Relaxed crystal structures

MnGa (P4/mmm), relaxed in PBE:
{"group": "P4/mmm", "cell": {"a": 2.706, "c": 3.664}, "sites": [["Mn", "1a", 0, 0, 0], ["Ga", "1d", 0.5, 0.5, 0.5]]}
